Relaxed surfaces of Ag2CdO4 (I41/amd)

Miller indices refer to the conventional cell with roughly a = 6.0 Å, c = 11.8 Å. A slab's termination, or an adsorbate's site, needn't be the most stable one. Unless it was free, the lattice is the bulk crystal's, which may come from another functional.

A (116) slab (24 Ag, 12 Cd and 48 O atoms), relaxed in r2SCAN:
84
Lattice="8.3584 0 0 0 13.7996 0 0 0 24.9193" pbc="T T F"
O 4.075 11.793 6.98
O 4.707 4.777 7.668
O 2.145 9.695 7.729
Ag 4.017 10.069 7.833
Ag 4.372 2.829 8.182
O 6.376 2.796 8.185
O 6.001 10.195 8.213
O 2.403 2.825 8.261
Cd 3.52 6.363 8.398
Cd 5.102 12.848 8.388
Ag 6.385 4.657 8.833
O 4.216 8.307 8.832
O 0.227 0.865 8.904
Ag 2.224 0.969 8.931
O 4.216 0.995 8.96
Ag 6.199 8.376 8.953
O 8.203 8.282 9.131
Cd 1.28 9.869 9.614
O 1.884 6.156 9.749
O 2.087 12.879 9.688
Ag 8.278 6.437 9.801
O 6.237 6.47 9.794
Ag 0.103 12.927 9.84
O 6.456 13.029 10.037
Cd 7.351 2.112 10.083
O 8.068 4.397 10.151
Ag 1.883 4.262 10.463
O 3.976 4.264 10.725
O 4.301 11.109 10.739
Ag 6.312 11.146 10.798
O 8.319 11.183 10.8
O 2.047 2.432 11.386
O 6.125 9.288 11.535
Ag 4.053 2.446 11.579
O 2.122 9.254 11.601
Ag 4.125 9.291 11.595
Cd 3.152 12.747 11.606
Cd 5.159 5.819 11.688
O 6.064 2.397 11.801
Ag 1.956 7.387 12.335
O 8.3 7.238 12.382
O 8.139 0.45 12.457
O 4.121 0.682 12.538
O 3.959 7.47 12.463
Ag 6.136 0.533 12.584
O 1.885 5.523 13.118
Cd 0.98 2.102 13.231
Ag 8.232 5.474 13.34
Cd 7.331 8.973 13.313
Ag 8.304 12.429 13.324
O 6.301 12.466 13.318
O 1.946 12.432 13.384
O 6.226 5.488 13.533
O 4.14 10.537 14.119
Ag 2.132 10.574 14.121
O 8.155 3.657 14.194
O 0.122 10.611 14.181
Ag 6.062 3.659 14.456
O 3.889 3.524 14.768
Cd 3.172 5.809 14.837
O 2.277 8.691 14.883
O 2.058 1.45 15.125
Ag 4.099 1.484 15.118
Ag 4.282 8.793 15.079
O 6.064 1.764 15.17
O 6.266 8.841 15.231
Cd 5.459 11.851 15.306
O 4.024 13.438 15.789
O 0.037 6.925 15.959
Ag 6.403 6.952 15.988
O 4.406 7.056 16.015
Ag 2.019 13.344 15.966
Ag 2.206 3.264 16.086
O 0.037 13.413 16.088
Cd 7.7 1.558 16.521
Cd 0.923 8.872 16.531
Ag 0.193 5.092 16.737
O 2.197 5.124 16.734
O 6.582 5.095 16.659
O 1.822 11.525 16.706
Ag 8.196 11.651 17.087
O 6.324 12.025 17.191
O 0.528 3.143 17.251
O 8.254 9.928 17.939

A (102) slab (20 Ag, 10 Cd and 40 O atoms), relaxed in r2SCAN with the first 22 atoms held:
70
Lattice="5.9103 0 0 0 16.5132 0 0 0 24.7176" pbc="T T F"
O 4.433 7.035 11.2
Cd 1.478 0.802 11.327
Ag 4.433 2.866 11.327
Cd 1.478 4.93 11.327
O 1.478 7.122 11.289
Ag 1.478 11.122 11.327
O 1.478 15.123 11.365
O 4.433 15.209 11.454
O 0.118 10.021 12.314
O 2.837 10.021 12.314
O 3.073 1.852 12.403
O 5.792 1.852 12.403
Ag 0 14.193 12.359
Ag 2.955 14.193 12.359
O 1.478 13.177 13.264
Ag 4.433 0.75 13.391
O 4.433 4.751 13.429
Cd 4.433 6.943 13.391
Ag 1.478 9.007 13.391
Cd 4.433 11.071 13.391
O 4.433 13.263 13.352
O 1.478 4.838 13.518
O 1.478 2.609 7.371
O 4.433 2.643 7.481
Ag 4.433 7.634 7.82
Cd 1.478 4.619 7.956
O 3.076 13.478 8.189
O 5.789 13.478 8.189
Ag 2.963 1.611 8.277
Ag 5.903 1.611 8.277
O 3.067 5.98 8.256
O 5.798 5.98 8.256
O 1.478 0.594 9.145
Cd 4.433 11.696 9.053
O 4.433 0.583 9.166
Ag 4.433 4.929 9.215
Ag 1.478 13.059 9.207
Cd 4.433 14.924 9.161
O 4.433 9.275 9.401
O 1.478 9.187 9.552
O 3.049 3.843 10.229
O 5.817 3.843 10.229
Ag 2.958 8.165 10.365
Ag 5.907 8.165 10.365
O 0.116 12.277 10.476
O 2.839 12.277 10.476
O 3.079 16.151 14.371
O 5.787 16.151 14.371
Ag 2.968 3.865 14.478
Ag 5.898 3.865 14.478
O 0.102 8.015 14.489
O 2.853 8.015 14.489
Cd 1.478 0.889 14.996
O 4.433 2.75 15.188
Ag 1.478 6.773 15.317
O 1.478 2.909 15.44
Cd 1.478 13.324 15.441
O 4.433 10.831 15.579
Ag 4.433 15.24 15.552
O 1.478 11.069 15.798
O 0.113 5.615 16.056
O 2.842 5.615 16.056
Cd 4.433 6.876 16.607
Ag 0.02 9.894 16.552
Ag 2.935 9.894 16.552
O 3.071 14.269 16.6
O 5.794 14.269 16.6
Ag 4.433 12.639 16.704
O 4.433 8.823 17.384
O 1.478 8.955 17.449

A (001) slab (16 Ag, 8 Cd and 32 O atoms), relaxed in RPBE:
56
Lattice="8.5272 0 0 0 8.5272 0 0 0 27.2425" pbc="T T F"
Cd 5.33 5.33 8.088
O 4.399 0.032 8.782
Ag 6.464 0.092 8.818
Ag 4.195 2.039 8.818
O 6.26 2.1 8.782
O 2.181 2.181 8.831
Ag 2.039 4.195 8.818
O 0.032 4.399 8.782
O 2.1 6.26 8.782
Ag 0.092 6.464 8.818
O 8.478 8.478 8.831
O 4.038 4.038 8.94
O 6.621 6.621 8.94
Cd 7.547 3.112 10.337
Cd 3.112 7.547 10.337
O 6.293 4.366 11.789
O 4.366 6.293 11.789
Ag -0.001 -0.001 12.018
O 2.039 0.093 11.962
O 0.093 2.039 11.962
Ag 2.133 2.133 12.018
Ag 4.264 4.264 11.956
Ag 6.395 6.395 11.956
O 4.166 2.228 12.089
O 2.228 4.166 12.089
O 8.431 6.493 12.089
O 6.493 8.431 12.089
Cd 5.33 1.066 13.621
Cd 1.066 5.33 13.621
O 6.492 2.229 15.154
O 8.43 4.168 15.154
Ag 6.396 4.263 15.224
Ag 4.263 6.396 15.224
O 2.229 6.492 15.154
O 4.168 8.43 15.154
Ag 2.131 0.001 15.286
Ag 0.001 2.131 15.286
O 4.357 4.357 15.28
O 6.302 6.302 15.28
O 0.102 0.102 15.453
O 2.029 2.029 15.453
Cd 3.283 3.283 16.906
Cd 7.376 7.376 16.906
O 8.302 2.357 18.302
O 2.357 8.302 18.302
Ag 6.303 2.2 18.424
O 6.445 4.214 18.411
Ag 8.459 4.356 18.424
Ag 2.2 6.303 18.424
O 4.214 6.445 18.411
Ag 4.356 8.459 18.424
O 6.364 0.136 18.461
O 4.295 1.996 18.461
O 1.996 4.295 18.461
O 0.136 6.364 18.461
Cd 1.066 1.066 19.155

A (001) slab with H added as an adsorbate (16 Ag, 8 Cd, 1 H and 32 O atoms), relaxed in RPBE with the first 41 atoms held:
57
Lattice="8.5272 0 0 0 8.5272 0 0 0 27.2425" pbc="T T F"
Cd 5.33 5.33 6.838
O 4.399 0.032 7.532
O 6.26 2.1 7.532
O 0.032 4.399 7.532
O 2.1 6.26 7.532
Ag 6.464 0.092 7.568
Ag 4.195 2.039 7.568
O 2.181 2.181 7.581
Ag 2.039 4.195 7.568
Ag 0.092 6.464 7.568
O 8.478 8.478 7.581
O 4.038 4.038 7.69
O 6.621 6.621 7.69
Cd 7.547 3.112 9.087
Cd 3.112 7.547 9.087
O 6.293 4.366 10.539
O 4.366 6.293 10.539
O 2.039 0.093 10.712
O 0.093 2.039 10.712
Ag 4.264 4.264 10.706
Ag 6.395 6.395 10.706
Ag -0.001 -0.001 10.768
Ag 2.133 2.133 10.768
O 4.166 2.228 10.839
O 2.228 4.166 10.839
O 8.431 6.493 10.839
O 6.493 8.431 10.839
Cd 5.33 1.066 12.371
Cd 1.066 5.33 12.371
O 6.492 2.229 13.904
O 8.43 4.168 13.904
O 2.229 6.492 13.904
O 4.168 8.43 13.904
Ag 2.131 0.001 14.036
Ag 0.001 2.131 14.036
Ag 6.396 4.263 13.974
O 4.357 4.357 14.03
O 6.302 6.302 14.03
Ag 4.263 6.396 13.974
O 0.102 0.102 14.203
O 2.029 2.029 14.203
Cd 3.264 3.275 15.641
Cd 7.385 7.394 15.641
O 8.254 2.405 16.964
O 6.332 4.327 16.999
O 6.292 0.144 17.125
Ag 6.209 2.195 17.131
O 1.987 4.367 17.126
Ag 8.464 4.45 17.132
O 4.18 1.967 17.259
O 0.165 6.479 17.26
H 5.787 4.872 17.609
Ag 2.229 6.349 17.564
Ag 4.31 8.43 17.563
Cd 1.06 1.072 17.677
O 4.253 6.406 17.741
O 2.413 8.247 18.328

A (001) slab with H added as an adsorbate (16 Ag, 8 Cd, 1 H and 32 O atoms), relaxed in RPBE with the first 41 atoms held:
57
Lattice="8.5272 0 0 0 8.5272 0 0 0 27.2425" pbc="T T F"
Cd 5.33 5.33 6.838
O 4.399 0.032 7.532
O 6.26 2.1 7.532
O 0.032 4.399 7.532
O 2.1 6.26 7.532
Ag 6.464 0.092 7.568
Ag 4.195 2.039 7.568
O 2.181 2.181 7.581
Ag 2.039 4.195 7.568
Ag 0.092 6.464 7.568
O 8.478 8.478 7.581
O 4.038 4.038 7.69
O 6.621 6.621 7.69
Cd 7.547 3.112 9.087
Cd 3.112 7.547 9.087
O 6.293 4.366 10.539
O 4.366 6.293 10.539
O 2.039 0.093 10.712
O 0.093 2.039 10.712
Ag 4.264 4.264 10.706
Ag 6.395 6.395 10.706
Ag -0.001 -0.001 10.768
Ag 2.133 2.133 10.768
O 4.166 2.228 10.839
O 2.228 4.166 10.839
O 8.431 6.493 10.839
O 6.493 8.431 10.839
Cd 5.33 1.066 12.371
Cd 1.066 5.33 12.371
O 6.492 2.229 13.904
O 8.43 4.168 13.904
O 2.229 6.492 13.904
O 4.168 8.43 13.904
Ag 2.131 0.001 14.036
Ag 0.001 2.131 14.036
Ag 6.396 4.263 13.974
O 4.357 4.357 14.03
O 6.302 6.302 14.03
Ag 4.263 6.396 13.974
O 0.102 0.102 14.203
O 2.029 2.029 14.203
Cd 3.319 3.243 15.641
Cd 7.416 7.343 15.642
O 2.42 8.234 16.879
O 4.333 1.889 17.1
Ag 2.293 6.224 17.145
O 0.238 6.319 17.098
Ag 4.43 8.361 17.143
O 6.41 4.242 17.222
O 4.327 6.326 17.231
O 6.463 0.062 17.309
O 2.063 4.19 17.309
Ag 6.318 2.128 17.46
Ag 8.524 4.337 17.46
Cd 1.107 1.033 17.645
H 5.822 4.832 17.744
O 8.25 2.406 18.153

A (001) slab with H added as an adsorbate (16 Ag, 8 Cd, 1 H and 32 O atoms), relaxed in RPBE with the first 41 atoms held:
57
Lattice="8.5272 0 0 0 8.5272 0 0 0 27.2425" pbc="T T F"
Cd 5.33 5.33 6.838
O 4.399 0.032 7.532
O 6.26 2.1 7.532
O 0.032 4.399 7.532
O 2.1 6.26 7.532
Ag 6.464 0.092 7.568
Ag 4.195 2.039 7.568
O 2.181 2.181 7.581
Ag 2.039 4.195 7.568
Ag 0.092 6.464 7.568
O 8.478 8.478 7.581
O 4.038 4.038 7.69
O 6.621 6.621 7.69
Cd 7.547 3.112 9.087
Cd 3.112 7.547 9.087
O 6.293 4.366 10.539
O 4.366 6.293 10.539
O 2.039 0.093 10.712
O 0.093 2.039 10.712
Ag 4.264 4.264 10.706
Ag 6.395 6.395 10.706
Ag -0.001 -0.001 10.768
Ag 2.133 2.133 10.768
O 4.166 2.228 10.839
O 2.228 4.166 10.839
O 8.431 6.493 10.839
O 6.493 8.431 10.839
Cd 5.33 1.066 12.371
Cd 1.066 5.33 12.371
O 6.492 2.229 13.904
O 8.43 4.168 13.904
O 2.229 6.492 13.904
O 4.168 8.43 13.904
Ag 2.131 0.001 14.036
Ag 0.001 2.131 14.036
Ag 6.396 4.263 13.974
O 4.357 4.357 14.03
O 6.302 6.302 14.03
Ag 4.263 6.396 13.974
O 0.102 0.102 14.203
O 2.029 2.029 14.203
Cd 7.249 7.601 15.558
Cd 3.356 3.315 15.658
O 3.94 1.657 17.212
O 1.688 3.915 17.184
Ag 8.092 3.956 17.197
O 8.207 6.085 17.177
O 6.092 3.776 17.343
Ag 4.028 8.071 17.337
O 6.067 8.233 17.279
Ag 6.039 1.768 17.383
O 8.101 1.936 17.37
Ag 1.839 6.015 17.474
O 3.843 6.06 17.473
O 2.023 8.062 17.656
Cd 1.709 1.682 17.792
H 7.711 6.417 17.951

A (001) slab (16 Ag, 8 Cd and 32 O atoms), relaxed in RPBE with the first 41 atoms held:
56
Lattice="8.5272 0 0 0 8.5272 0 0 0 27.2425" pbc="T T F"
Cd 5.33 5.33 6.838
O 4.399 0.032 7.532
O 6.26 2.1 7.532
O 0.032 4.399 7.532
O 2.1 6.26 7.532
Ag 6.464 0.092 7.568
Ag 4.195 2.039 7.568
O 2.181 2.181 7.581
Ag 2.039 4.195 7.568
Ag 0.092 6.464 7.568
O 8.478 8.478 7.581
O 4.038 4.038 7.69
O 6.621 6.621 7.69
Cd 7.547 3.112 9.087
Cd 3.112 7.547 9.087
O 6.293 4.366 10.539
O 4.366 6.293 10.539
O 2.039 0.093 10.712
O 0.093 2.039 10.712
Ag 4.264 4.264 10.706
Ag 6.395 6.395 10.706
Ag -0.001 -0.001 10.768
Ag 2.133 2.133 10.768
O 4.166 2.228 10.839
O 2.228 4.166 10.839
O 8.431 6.493 10.839
O 6.493 8.431 10.839
Cd 5.33 1.066 12.371
Cd 1.066 5.33 12.371
O 6.492 2.229 13.904
O 8.43 4.168 13.904
O 2.229 6.492 13.904
O 4.168 8.43 13.904
Ag 2.131 0.001 14.036
Ag 0.001 2.131 14.036
Ag 6.396 4.263 13.974
O 4.357 4.357 14.03
O 6.302 6.302 14.03
Ag 4.263 6.396 13.974
O 0.102 0.102 14.203
O 2.029 2.029 14.203
Cd 3.289 3.314 15.668
Cd 7.345 7.371 15.668
O 8.284 2.375 16.775
O 6.231 0.176 17.07
Ag 6.264 2.223 17.061
O 6.428 4.231 17.068
O 1.956 4.428 17.07
Ag 8.436 4.395 17.061
O 4.245 2.059 17.28
O 0.072 6.415 17.28
Ag 2.145 6.398 17.508
Ag 4.261 8.514 17.508
O 4.144 6.515 17.608
Cd 1.031 1.101 17.658
O 2.375 8.284 18.307

A (001) slab with H added as an adsorbate (16 Ag, 8 Cd, 1 H and 32 O atoms), relaxed in r2SCAN with the first 29 atoms held:
57
Lattice="8.3584 0 0 0 8.3584 0 0 0 25.9308" pbc="T T F"
O 2.084 2.253 7.24
O 4.064 4.005 7.237
O 6.382 6.32 7.169
O 8.13 8.302 7.17
O 4.168 0.042 7.302
Ag 4.069 2.022 7.316
O 6.114 1.991 7.334
Ag 2.08 4.237 7.316
O 0.035 4.272 7.335
O 1.984 6.218 7.301
Ag 0.005 6.319 7.286
Ag 6.148 8.302 7.285
Cd 6.152 4.247 7.835
Cd 8.355 2.016 7.851
Cd 3.074 7.31 8.805
O 0.055 1.971 10.124
O 6.097 4.289 10.111
O 4.035 2.188 10.226
O 2.117 4.071 10.226
O 8.203 6.345 10.229
O 6.308 8.273 10.23
O 1.956 0.071 10.319
Ag 2.045 2.074 10.286
Ag 4.108 4.185 10.28
O 4.196 6.188 10.313
Ag 6.203 6.28 10.281
Ag 8.308 8.337 10.287
Cd 5.166 1.063 11.697
Cd 0.987 5.197 11.697
O 0.081 0.056 13.007
O 6.151 6.123 13.003
Ag 8.353 2.056 13.095
Ag 6.262 4.124 13.119
Ag 4.147 6.213 13.09
Ag 2.084 8.3 13.117
O 6.355 2.122 13.187
O 8.256 4.051 13.195
O 2.149 6.304 13.188
O 4.09 8.215 13.181
O 1.987 1.937 13.271
O 4.27 4.219 13.267
Cd 7.057 7.503 14.386
Cd 2.025 2.006 15.562
Cd 4.197 4.192 15.559
O 1.943 4.269 15.998
O 8.251 6.319 15.962
Ag 8.244 4.22 16.068
Ag 1.992 6.326 16.08
O 4.242 1.969 16.152
Ag 6.293 1.987 16.174
O 8.296 2.229 16.183
O 6.258 3.985 16.247
O 3.982 6.272 16.21
Ag 4.225 8.275 16.187
O 6.239 8.331 16.162
O 2.228 8.31 16.277
H 7.836 6.729 16.739

A (001) slab with H added as an adsorbate (16 Ag, 8 Cd, 1 H and 32 O atoms), relaxed in r2SCAN with the first 29 atoms held:
57
Lattice="8.3584 0 0 0 8.3584 0 0 0 25.9308" pbc="T T F"
O 2.084 2.253 7.24
O 4.064 4.005 7.237
O 6.382 6.32 7.169
O 8.13 8.302 7.17
O 4.168 0.042 7.302
Ag 4.069 2.022 7.316
O 6.114 1.991 7.334
Ag 2.08 4.237 7.316
O 0.035 4.272 7.335
O 1.984 6.218 7.301
Ag 0.005 6.319 7.286
Ag 6.148 8.302 7.285
Cd 6.152 4.247 7.835
Cd 8.355 2.016 7.851
Cd 3.074 7.31 8.805
O 0.055 1.971 10.124
O 6.097 4.289 10.111
O 4.035 2.188 10.226
O 2.117 4.071 10.226
O 8.203 6.345 10.229
O 6.308 8.273 10.23
O 1.956 0.071 10.319
Ag 2.045 2.074 10.286
Ag 4.108 4.185 10.28
O 4.196 6.188 10.313
Ag 6.203 6.28 10.281
Ag 8.308 8.337 10.287
Cd 5.166 1.063 11.697
Cd 0.987 5.197 11.697
O 1.921 1.97 12.975
O 8.356 0.046 13.072
Ag 8.271 2.048 13.07
O 8.199 4.044 13.139
O 4.005 8.243 13.106
Ag 2.005 8.315 13.082
O 6.28 2.139 13.247
Ag 4.099 6.241 13.239
O 6.107 6.15 13.232
O 2.092 6.321 13.215
Ag 6.2 4.147 13.263
O 4.239 4.276 13.687
Cd 7.225 7.343 14.68
Cd 2.771 2.769 14.786
O 0.413 2.427 15.875
O 2.414 0.496 15.978
Ag 6.658 2.318 16.036
Ag 2.255 6.795 16.003
O 4.25 6.822 16.04
Ag 4.42 0.44 16.134
O 4.592 2.477 16.14
O 6.738 4.321 16.098
Ag 0.374 4.532 16.129
O 2.404 4.703 16.07
O 0.273 6.529 16.13
O 6.423 0.345 16.165
Cd 4.647 4.738 16.186
H 0.877 1.798 16.463

A (001) slab (16 Ag, 8 Cd and 32 O atoms), relaxed in r2SCAN with the first 29 atoms held:
56
Lattice="8.3584 0 0 0 8.3584 0 0 0 25.9308" pbc="T T F"
O 2.084 2.253 7.24
O 4.064 4.005 7.237
O 6.382 6.32 7.169
O 8.13 8.302 7.17
O 4.168 0.042 7.302
Ag 4.069 2.022 7.316
O 6.114 1.991 7.334
Ag 2.08 4.237 7.316
O 0.035 4.272 7.335
O 1.984 6.218 7.301
Ag 0.005 6.319 7.286
Ag 6.148 8.302 7.285
Cd 6.152 4.247 7.835
Cd 8.355 2.016 7.851
Cd 3.074 7.31 8.805
O 0.055 1.971 10.124
O 6.097 4.289 10.111
O 4.035 2.188 10.226
O 2.117 4.071 10.226
O 8.203 6.345 10.229
O 6.308 8.273 10.23
O 1.956 0.071 10.319
Ag 2.045 2.074 10.286
Ag 4.108 4.185 10.28
O 4.196 6.188 10.313
Ag 6.203 6.28 10.281
Ag 8.308 8.337 10.287
Cd 5.166 1.063 11.697
Cd 0.987 5.197 11.697
O 0.017 0.072 13.081
Ag 8.287 2.075 13.112
Ag 6.223 4.186 13.111
O 6.135 6.189 13.078
Ag 4.128 6.281 13.11
Ag 2.024 8.338 13.11
O 6.296 2.188 13.167
O 8.214 4.072 13.167
O 2.128 6.345 13.164
O 4.023 8.274 13.162
O 1.918 1.972 13.28
O 4.233 4.29 13.28
Cd 7.255 7.309 14.59
Cd 1.976 2.014 15.553
Cd 4.174 4.25 15.556
O 6.166 0.045 16.093
O 4.218 1.991 16.057
Ag 6.262 2.025 16.065
O 8.246 2.256 16.147
O 6.268 4.009 16.127
Ag 8.253 4.241 16.073
O 1.938 4.274 16.07
O 8.349 6.22 16.093
Ag 1.971 6.321 16.118
Ag 4.186 8.302 16.117
O 3.952 6.32 16.241
O 2.205 8.303 16.241

A (001) slab (16 Ag, 8 Cd and 32 O atoms), relaxed in HSE06+D4 with the first 29 atoms held:
56
Lattice="8.3584 0 0 0 8.3584 0 0 0 25.9308" pbc="T T F"
O 2.084 2.253 7.24
O 4.064 4.005 7.237
O 6.382 6.32 7.169
O 8.13 8.302 7.17
O 4.168 0.042 7.302
Ag 4.069 2.022 7.316
O 6.114 1.991 7.334
Ag 2.08 4.237 7.316
O 0.035 4.272 7.335
O 1.984 6.218 7.301
Ag 0.005 6.319 7.286
Ag 6.148 8.302 7.285
Cd 6.152 4.247 7.835
Cd 8.355 2.016 7.851
Cd 3.074 7.31 8.805
O 0.055 1.971 10.124
O 6.097 4.289 10.111
O 4.035 2.188 10.226
O 2.117 4.071 10.226
O 8.203 6.345 10.229
O 6.308 8.273 10.23
O 1.956 0.071 10.319
Ag 2.045 2.074 10.286
Ag 4.108 4.185 10.28
O 4.196 6.188 10.313
Ag 6.203 6.28 10.281
Ag 8.308 8.337 10.287
Cd 5.166 1.063 11.697
Cd 0.987 5.197 11.697
O 0.037 0.091 13.061
Ag 8.286 2.072 13.066
O 6.319 2.213 13.106
O 8.192 4.047 13.107
Ag 6.225 4.188 13.062
O 6.116 6.169 13.057
Ag 4.131 6.282 13.064
O 2.154 6.366 13.104
Ag 2.022 8.336 13.068
O 3.999 8.251 13.105
O 1.894 1.947 13.247
O 4.258 4.312 13.238
Cd 7.254 7.308 14.529
Cd 1.969 2.013 15.506
Cd 4.176 4.241 15.496
O 6.14 0.062 15.988
O 4.234 1.965 15.978
Ag 6.257 2.022 16
Ag 8.248 4.233 15.999
O 1.913 4.288 15.979
O 0.008 6.193 15.987
Ag 1.969 6.313 16.024
Ag 4.18 8.299 16.023
O 8.225 2.271 16.055
O 6.278 3.985 16.053
O 3.93 6.331 16.109
O 2.219 8.28 16.11

A (001) slab with H added as an adsorbate (16 Ag, 8 Cd, 1 H and 32 O atoms), relaxed in r2SCAN with the first 41 atoms held:
57
Lattice="8.3584 0 0 0 8.3584 0 0 0 25.9308" pbc="T T F"
O 2.084 2.253 7.24
O 4.064 4.005 7.236
O 6.382 6.32 7.169
O 8.13 8.302 7.17
O 4.168 0.042 7.302
Ag 4.069 2.022 7.316
O 6.114 1.991 7.334
Ag 2.08 4.237 7.316
O 0.035 4.272 7.335
O 1.984 6.217 7.301
Ag 0.005 6.319 7.286
Ag 6.148 8.302 7.285
Cd 6.151 4.247 7.835
Cd 8.355 2.016 7.851
Cd 3.074 7.31 8.804
O 0.055 1.971 10.123
O 6.097 4.289 10.11
O 4.035 2.188 10.225
O 2.117 4.071 10.226
O 8.203 6.345 10.229
O 6.308 8.273 10.23
O 1.956 0.071 10.319
Ag 2.045 2.074 10.286
Ag 4.108 4.185 10.28
O 4.196 6.188 10.313
Ag 6.203 6.28 10.281
Ag 8.308 8.337 10.287
Cd 5.166 1.063 11.697
Cd 0.987 5.197 11.697
O 0.017 0.071 13.081
Ag 8.287 2.074 13.114
Ag 6.224 4.185 13.108
O 6.135 6.189 13.075
Ag 4.129 6.28 13.107
Ag 2.024 8.338 13.113
O 6.296 2.189 13.168
O 8.214 4.072 13.168
O 2.129 6.344 13.164
O 4.024 8.273 13.165
O 1.917 1.971 13.283
O 4.234 4.288 13.27
Cd 7.039 7.52 14.491
Cd 1.992 2.03 15.57
Cd 4.162 4.215 15.558
O 1.914 4.288 16.032
O 8.229 6.336 16.042
Ag 8.215 4.236 16.092
Ag 1.97 6.346 16.107
O 6.195 0.009 16.238
O 4.2 2.002 16.194
Ag 6.252 2.021 16.203
O 8.256 2.243 16.176
O 6.225 4.019 16.245
O 3.962 6.302 16.208
Ag 4.184 8.307 16.219
O 2.188 8.334 16.284
H 7.834 6.727 16.837

A (001) slab with H added as an adsorbate (16 Ag, 8 Cd, 1 H and 32 O atoms, net moment 1 μB), relaxed in HSE06+D4 with the first 41 atoms held:
57
Lattice="8.3584 0 0 0 8.3584 0 0 0 25.9308" pbc="T T F"
O 2.084 2.253 7.24
O 4.064 4.005 7.236
O 6.382 6.32 7.169
O 8.13 8.302 7.17
O 4.168 0.042 7.302
Ag 4.069 2.022 7.316
O 6.114 1.991 7.334
Ag 2.08 4.237 7.316
O 0.035 4.272 7.335
O 1.984 6.217 7.301
Ag 0.005 6.319 7.286
Ag 6.148 8.302 7.285
Cd 6.151 4.247 7.835
Cd 8.355 2.016 7.851
Cd 3.074 7.31 8.804
O 0.055 1.971 10.123
O 6.097 4.289 10.11
O 4.035 2.188 10.225
O 2.117 4.071 10.226
O 8.203 6.345 10.229
O 6.308 8.273 10.23
O 1.956 0.071 10.319
Ag 2.045 2.074 10.286
Ag 4.108 4.185 10.28
O 4.196 6.188 10.313
Ag 6.203 6.28 10.281
Ag 8.308 8.337 10.287
Cd 5.166 1.063 11.697
Cd 0.987 5.197 11.697
O 0.017 0.071 13.081
Ag 8.287 2.074 13.114
Ag 6.224 4.185 13.108
O 6.135 6.189 13.075
Ag 4.129 6.28 13.107
Ag 2.024 8.338 13.113
O 6.296 2.189 13.168
O 8.214 4.072 13.168
O 2.129 6.344 13.164
O 4.024 8.273 13.165
O 1.917 1.971 13.283
O 4.234 4.288 13.27
Cd 7.11 7.46 14.492
Cd 4.129 4.147 15.532
Cd 1.919 2.01 15.579
O 8.165 2.097 16.05
Ag 8.185 4.188 16.046
O 1.969 4.31 16.009
O 4.176 1.87 16.149
Ag 6.204 1.93 16.125
O 6.147 3.861 16.138
Ag 1.986 6.306 16.08
O 3.921 6.278 16.13
O 8.321 6.383 16.056
Ag 4.157 8.243 16.152
O 2.198 8.262 16.196
O 6.129 8.304 16.167
H 7.981 6.817 16.846

A (001) slab (16 Ag, 8 Cd and 32 O atoms), relaxed in HSE06+D4 with the first 41 atoms held:
56
Lattice="8.3584 0 0 0 8.3584 0 0 0 25.9308" pbc="T T F"
O 2.084 2.253 7.24
O 4.064 4.005 7.236
O 6.382 6.32 7.169
O 8.13 8.302 7.17
O 4.168 0.042 7.302
Ag 4.069 2.022 7.316
O 6.114 1.991 7.334
Ag 2.08 4.237 7.316
O 0.035 4.272 7.335
O 1.984 6.217 7.301
Ag 0.005 6.319 7.286
Ag 6.148 8.302 7.285
Cd 6.151 4.247 7.835
Cd 8.355 2.016 7.851
Cd 3.074 7.31 8.804
O 0.055 1.971 10.123
O 6.097 4.289 10.11
O 4.035 2.188 10.225
O 2.117 4.071 10.226
O 8.203 6.345 10.229
O 6.308 8.273 10.23
O 1.956 0.071 10.319
Ag 2.045 2.074 10.286
Ag 4.108 4.185 10.28
O 4.196 6.188 10.313
Ag 6.203 6.28 10.281
Ag 8.308 8.337 10.287
Cd 5.166 1.063 11.697
Cd 0.987 5.197 11.697
O 0.017 0.071 13.081
Ag 8.287 2.074 13.114
Ag 6.224 4.185 13.108
O 6.135 6.189 13.075
Ag 4.129 6.28 13.107
Ag 2.024 8.338 13.113
O 6.296 2.189 13.168
O 8.214 4.072 13.168
O 2.129 6.344 13.164
O 4.024 8.273 13.165
O 1.917 1.971 13.283
O 4.234 4.288 13.27
Cd 7.253 7.307 14.574
Cd 1.972 2.015 15.543
Cd 4.173 4.237 15.528
O 6.14 0.061 16.034
O 4.233 1.965 16.023
Ag 6.256 2.021 16.04
Ag 8.247 4.234 16.039
O 1.912 4.288 16.023
O 0.007 6.194 16.034
O 8.225 2.271 16.087
O 6.277 3.985 16.084
Ag 1.967 6.312 16.064
O 3.929 6.33 16.139
O 2.219 8.28 16.141
Ag 4.18 8.299 16.063
